Relaxed structures: C2/m MnPS3(001) on I4/mcm KN3(100)

4 cells of MnPS3(001) on 3 of KN3(100), with [100] along [010]; the film is strained by +0.5% and −0.7% in the plane and +0.1% along its normal. The learned potential PET-MAD placed the film on the substrate, for up to three pairs of terminations. DFT then relaxed up to 6 Å on each side of the interface, with the rest of the substrate held and the rest of the film rigid, and the same atoms of each slab alone.

The interface (36 K, 24 Mn, 108 N, 24 P and 72 S atoms), relaxed in r2SCAN+rVV10:
264
Lattice="6.0584 0 0 0 20.7219 0 0 0 50.4" pbc="T T F"
N 5.067 3.446 7.512
N 0.988 6.896 7.51
N 5.067 10.354 7.512
N 0.988 13.803 7.51
N 5.067 17.261 7.512
N 0.988 20.71 7.51
N 5.993 3.447 8.22
N 0.066 6.902 8.223
N 5.993 10.355 8.22
N 0.066 13.809 8.223
N 5.993 17.262 8.22
N 0.066 20.716 8.223
K 3.026 1.721 8.303
K 3.034 5.177 8.305
K 3.026 8.628 8.303
K 3.034 12.084 8.305
K 3.026 15.535 8.303
K 3.034 18.991 8.305
N 0.872 3.45 8.945
N 0.872 10.357 8.945
N 0.872 17.265 8.945
N 5.19 0.001 8.952
N 5.19 6.909 8.952
N 5.19 13.816 8.952
N 3.859 3.45 10.457
N 2.199 6.902 10.457
N 3.859 10.357 10.457
N 2.199 13.81 10.457
N 3.859 17.264 10.457
N 2.199 20.717 10.457
K 0 1.726 11.213
K 6.057 5.18 11.211
K 0 8.633 11.213
K 6.057 12.087 11.211
K 0 15.54 11.213
K 6.057 18.994 11.211
N 3.041 -0.002 11.276
N 3.019 3.453 11.278
N 3.041 6.906 11.276
N 3.019 10.36 11.278
N 3.041 13.813 11.276
N 3.019 17.267 11.278
N 3.884 0.002 12.093
N 2.177 3.456 12.096
N 3.884 6.91 12.093
N 2.177 10.364 12.096
N 3.884 13.817 12.093
N 2.177 17.271 12.096
N 0.836 0 13.454
N 5.223 3.454 13.454
N 0.836 6.907 13.454
N 5.223 10.361 13.454
N 0.836 13.815 13.454
N 5.223 17.268 13.454
N 0 0 14.29
K 3.029 1.727 14.29
N 0 3.454 14.29
K 3.029 5.181 14.29
N 0 6.907 14.29
K 3.029 8.634 14.29
N 0 10.361 14.29
K 3.029 12.088 14.29
N 0 13.815 14.29
K 3.029 15.541 14.29
N 0 17.268 14.29
K 3.029 18.995 14.29
N 5.223 0 15.126
N 0.836 3.454 15.126
N 5.223 6.907 15.126
N 0.836 10.361 15.126
N 5.223 13.815 15.126
N 0.836 17.268 15.126
N 2.193 0 16.484
N 3.865 3.454 16.484
N 2.193 6.907 16.484
N 3.865 10.361 16.484
N 2.193 13.815 16.484
N 3.865 17.268 16.484
N 3.029 0 17.319
K 0 1.727 17.319
N 3.029 3.454 17.319
K 0 5.181 17.319
N 3.029 6.907 17.319
K 0 8.634 17.319
N 3.029 10.361 17.319
K 0 12.088 17.319
N 3.029 13.815 17.319
K 0 15.541 17.319
N 3.029 17.268 17.319
K 0 18.995 17.319
N 3.865 0 18.155
N 2.193 3.454 18.155
N 3.865 6.907 18.155
N 2.193 10.361 18.155
N 3.865 13.815 18.155
N 2.193 17.268 18.155
N 0.855 -0.002 19.511
N 5.201 3.449 19.502
N 0.859 6.906 19.498
N 5.198 10.359 19.502
N 0.858 13.813 19.497
N 5.2 17.27 19.503
N 6.048 3.441 20.317
N 0.011 6.907 20.312
N 6.043 10.358 20.319
N 0.01 13.811 20.311
N 6.047 17.275 20.318
N 0.012 20.72 20.331
K 3.033 1.722 20.374
K 3.027 5.177 20.37
K 3.026 8.633 20.377
K 3.026 12.084 20.376
K 3.026 15.54 20.37
K 3.033 18.994 20.375
N 0.835 3.432 21.134
N 5.223 6.909 21.128
N 0.829 10.357 21.138
N 5.221 13.808 21.127
N 0.834 17.282 21.135
N 5.23 20.719 21.152
N 3.94 3.437 22.633
N 2.115 6.896 22.628
N 3.945 10.355 22.636
N 2.112 13.815 22.626
N 3.939 17.274 22.635
N 2.117 20.716 22.645
K 0.003 1.724 23.348
N 2.986 3.447 23.335
K 6.053 5.17 23.27
N 3.073 6.886 23.326
K 0.001 8.621 23.329
N 2.985 10.354 23.331
K 0.001 12.087 23.328
N 3.069 13.818 23.325
K 6.047 15.537 23.272
N 2.985 17.259 23.337
K 0.006 18.983 23.348
N 3.072 20.713 23.343
N 2.042 3.456 24.021
N 4.02 6.877 24.007
N 2.036 10.354 24.011
N 4.016 13.822 24.006
N 2.04 17.243 24.022
N 4.021 20.711 24.024
S 3.05 1.69 26.639
S 0.042 6.847 26.636
S 5.978 10.344 26.617
S 0.042 13.841 26.636
S 3.05 18.998 26.638
S 6.013 20.705 26.646
S 0.012 3.476 26.659
S 2.99 5.165 26.662
S 3.051 8.64 26.657
S 3.052 12.048 26.657
S 2.99 15.523 26.661
S 0.012 17.212 26.659
P 4.027 20.705 27.136
P 1.034 5.158 27.174
P 4.015 10.344 27.169
P 1.034 15.53 27.174
Mn 1.024 1.707 28.267
Mn 4.029 3.434 28.273
Mn 4.034 6.892 28.26
Mn 1.021 8.621 28.259
Mn 1.021 12.067 28.259
Mn 4.034 13.796 28.26
Mn 4.029 17.254 28.273
Mn 1.024 18.981 28.267
P 4.054 20.705 29.34
P 1.012 5.165 29.374
P 4.051 10.344 29.364
P 1.012 15.522 29.373
S 5.034 1.675 29.877
S 1.993 3.469 29.895
S 5.103 5.17 29.877
S 1.995 6.861 29.89
S 5.038 8.65 29.879
S 2.08 10.344 29.877
S 5.038 12.038 29.879
S 1.995 13.826 29.889
S 5.103 15.517 29.878
S 1.993 17.218 29.894
S 5.034 19.013 29.877
S 2.088 20.705 29.87
S 1.05 1.666 33.137
S 4.079 3.48 33.137
S 0.974 5.163 33.145
S 4.079 6.847 33.137
S 1.05 8.66 33.137
S 4.003 10.344 33.145
S 1.05 12.027 33.137
S 4.079 13.841 33.137
S 0.974 15.524 33.145
S 4.079 17.207 33.137
S 1.05 19.021 33.137
S 4.003 20.705 33.145
P 5.061 5.163 33.658
P 2.032 10.344 33.658
P 5.061 15.524 33.658
P 2.032 20.705 33.658
Mn 5.064 1.714 34.756
Mn 2.034 3.432 34.756
Mn 2.034 6.894 34.756
Mn 5.064 8.613 34.756
Mn 5.064 12.075 34.756
Mn 2.034 13.793 34.756
Mn 2.034 17.255 34.756
Mn 5.064 18.973 34.756
P 5.066 5.163 35.855
P 2.037 10.344 35.855
P 5.066 15.524 35.855
P 2.037 20.705 35.855
S 3.019 1.666 36.375
S 6.048 3.48 36.375
S 3.095 5.163 36.367
S 6.048 6.847 36.375
S 3.019 8.66 36.375
S 0.066 10.344 36.367
S 3.019 12.027 36.375
S 6.048 13.841 36.375
S 3.095 15.524 36.367
S 6.048 17.207 36.375
S 3.019 19.021 36.375
S 0.066 20.705 36.367
S 5.11 1.666 39.642
S 2.081 3.48 39.642
S 5.035 5.163 39.65
S 2.081 6.847 39.642
S 5.11 8.66 39.642
S 2.005 10.344 39.65
S 5.11 12.027 39.642
S 2.081 13.841 39.642
S 5.035 15.524 39.65
S 2.081 17.207 39.642
S 5.11 19.021 39.642
S 2.005 20.705 39.65
P 3.063 5.163 40.163
P 0.034 10.344 40.163
P 3.063 15.524 40.163
P 0.034 20.705 40.163
Mn 3.066 1.714 41.261
Mn 0.037 3.432 41.261
Mn 0.037 6.894 41.261
Mn 3.066 8.613 41.261
Mn 3.066 12.075 41.261
Mn 0.037 13.793 41.261
Mn 0.037 17.255 41.261
Mn 3.066 18.973 41.261
P 3.069 5.163 42.36
P 0.04 10.344 42.36
P 3.069 15.524 42.36
P 0.04 20.705 42.36
S 1.021 1.666 42.88
S 4.051 3.48 42.88
S 1.097 5.163 42.872
S 4.051 6.847 42.88
S 1.021 8.66 42.88
S 4.127 10.344 42.872
S 1.021 12.027 42.88
S 4.051 13.841 42.88
S 1.097 15.524 42.872
S 4.051 17.207 42.88
S 1.021 19.021 42.88
S 4.127 20.705 42.872

The strained slab of C2/m MnPS3(001) alone (24 Mn, 24 P and 72 S atoms), relaxed in r2SCAN+rVV10:
120
Lattice="6.0584 0 0 0 20.7219 0 0 0 30.24" pbc="T T F"
S 3.056 1.675 6.994
S 0.027 3.471 6.994
S 2.976 5.162 7
S 0.027 6.856 6.995
S 3.056 8.651 6.994
S 6.006 10.343 6.999
S 3.056 12.036 6.994
S 0.027 13.832 6.993
S 2.976 15.524 6.999
S 0.027 17.216 6.994
S 3.056 19.012 6.993
S 6.005 20.704 6.999
P 1.014 5.163 7.519
P 4.043 10.343 7.519
P 1.014 15.524 7.518
P 4.042 20.704 7.519
Mn 1.012 1.711 8.615
Mn 4.042 3.435 8.615
Mn 4.041 6.891 8.615
Mn 1.012 8.616 8.615
Mn 1.011 12.072 8.615
Mn 4.041 13.796 8.615
Mn 4.041 17.252 8.614
Mn 1.012 18.977 8.615
P 1.015 5.163 9.717
P 4.045 10.344 9.717
P 1.015 15.524 9.716
P 4.044 20.704 9.716
S 5.029 1.677 10.239
S 2 3.469 10.238
S 5.106 5.163 10.228
S 2 6.858 10.239
S 5.029 8.649 10.238
S 2.077 10.345 10.227
S 5.029 12.039 10.239
S 2 13.829 10.238
S 5.106 15.525 10.227
S 2 17.219 10.238
S 5.029 19.01 10.238
S 2.076 20.705 10.227
S 1.059 1.666 13.501
S 4.089 3.48 13.501
S 0.983 5.163 13.509
S 4.089 6.846 13.501
S 1.059 8.66 13.501
S 4.013 10.344 13.509
S 1.059 12.027 13.501
S 4.089 13.841 13.501
S 0.983 15.524 13.509
S 4.089 17.207 13.501
S 1.059 19.021 13.501
S 4.013 20.705 13.509
P 5.071 5.163 14.021
P 2.041 10.344 14.021
P 5.071 15.524 14.021
P 2.041 20.705 14.021
Mn 5.073 1.714 15.12
Mn 2.044 3.432 15.12
Mn 2.044 6.894 15.12
Mn 5.073 8.612 15.12
Mn 5.073 12.075 15.12
Mn 2.044 13.793 15.12
Mn 2.044 17.255 15.12
Mn 5.073 18.973 15.12
P 5.076 5.163 16.219
P 2.047 10.344 16.219
P 5.076 15.524 16.219
P 2.047 20.705 16.219
S 3.029 1.666 16.739
S 0 3.48 16.739
S 3.105 5.163 16.731
S 0 6.846 16.739
S 3.029 8.66 16.739
S 0.076 10.344 16.731
S 3.029 12.027 16.739
S 0 13.841 16.739
S 3.105 15.524 16.731
S 0 17.207 16.739
S 3.029 19.021 16.739
S 0.076 20.705 16.731
S 5.12 1.666 20.006
S 2.091 3.48 20.006
S 5.044 5.163 20.014
S 2.091 6.846 20.006
S 5.12 8.66 20.006
S 2.015 10.344 20.014
S 5.12 12.027 20.006
S 2.091 13.841 20.006
S 5.044 15.524 20.014
S 2.091 17.207 20.006
S 5.12 19.021 20.006
S 2.015 20.705 20.014
P 3.073 5.163 20.526
P 0.044 10.344 20.526
P 3.073 15.524 20.526
P 0.044 20.705 20.526
Mn 3.075 1.714 21.625
Mn 0.046 3.432 21.625
Mn 0.046 6.894 21.625
Mn 3.075 8.612 21.625
Mn 3.075 12.075 21.625
Mn 0.046 13.793 21.625
Mn 0.046 17.255 21.625
Mn 3.075 18.973 21.625
P 3.078 5.163 22.724
P 0.049 10.344 22.724
P 3.078 15.524 22.724
P 0.049 20.705 22.724
S 1.031 1.666 23.244
S 4.06 3.48 23.244
S 1.107 5.163 23.236
S 4.06 6.846 23.244
S 1.031 8.66 23.244
S 4.136 10.344 23.236
S 1.031 12.027 23.244
S 4.06 13.841 23.244
S 1.107 15.524 23.236
S 4.06 17.207 23.244
S 1.031 19.021 23.244
S 4.136 20.705 23.236
